Relaxed surfaces of SbP4 (P2/m)

Miller indices refer to the conventional cell with roughly a = 24.7 Å, b = 3.3 Å, c = 6.2 Å, beta = 117.0°. A slab's termination, or an adsorbate's site, needn't be the most stable one. Unless it was free, the lattice is the bulk crystal's, which may come from another functional.

A (10-1) slab (32 P and 8 Sb atoms), relaxed in r2SCAN+rVV10 with the first 17 atoms held:
40
Lattice="3.2372 0 0 0 22.1462 0 0 0 28.3316" pbc="T T F"
P 1.619 21.113 11.426
P 1.619 9.089 11.914
P 0 1.922 12.206
P 0 10.461 12.503
P 1.619 3.359 12.581
Sb 0 16.718 13.311
P 0 6.32 13.388
P 1.619 7.764 13.76
Sb 0 13.802 14.166
P 1.619 19.839 14.572
P 0 21.283 14.944
Sb 0 10.885 15.021
P 1.619 2.098 15.75
P 0 17.142 15.828
P 0 3.536 16.125
P 1.619 18.514 16.417
P 1.619 6.49 16.906
Sb 0 14.265 7.369
P 1.619 18.025 8.345
Sb 0 11.661 8.521
P 0 19.458 8.744
P 1.619 0.285 9.583
P 0 15.286 9.709
P 0 1.71 9.96
P 1.619 16.689 10.167
P 1.619 4.678 10.742
P 0 19.677 11.009
P 0 6.101 11.139
Sb 0 12.82 11.176
Sb 0 14.609 17.134
P 0 21.5 17.19
P 0 7.92 17.331
P 1.619 0.777 17.586
P 1.619 10.795 18.074
P 0 3.745 18.369
P 0 12.225 18.426
P 1.619 5.172 18.741
P 0 8.136 19.591
P 1.619 9.58 19.975
Sb 0 13.776 20.387

A (20-1) slab (32 P and 8 Sb atoms), relaxed in r2SCAN+rVV10 with the first 19 atoms held:
40
Lattice="3.2372 0 0 0 21.2433 0 0 0 29.0306" pbc="T T F"
P 1.619 20.205 11.689
P 0 17.16 12.275
P 0 0.229 12.466
P 1.619 18.414 13.076
Sb 0 7.583 13.544
Sb 0 10.622 13.573
Sb 0 13.661 13.603
P 1.619 2.829 14.071
P 0 21.014 14.681
P 0 4.083 14.872
P 1.619 1.038 15.457
P 1.619 16.281 15.716
P 0 13.335 16.134
P 1.619 6.714 16.483
P 0 17.554 16.491
Sb 0 10.596 16.79
P 0 3.637 17.089
P 1.619 14.477 17.097
P 0 7.856 17.446
Sb 0 13.103 7.239
Sb 0 10.266 7.519
P 1.619 16.385 9.239
P 0 13.38 9.791
P 1.619 6.829 10.007
P 0 17.632 10.051
Sb 0 10.55 10.446
P 1.619 14.603 10.608
P 0 7.965 10.968
P 0 3.889 11.085
P 1.619 5.2 11.596
P 1.619 4.926 17.845
P 1.619 20.31 18.109
P 0 17.241 18.737
P 0 0.393 18.779
P 1.619 18.521 19.494
Sb 0 7.006 20.082
P 1.619 3.477 20.166
P 0 0.341 21.033
P 0 4.601 21.158
P 1.619 1.686 21.646
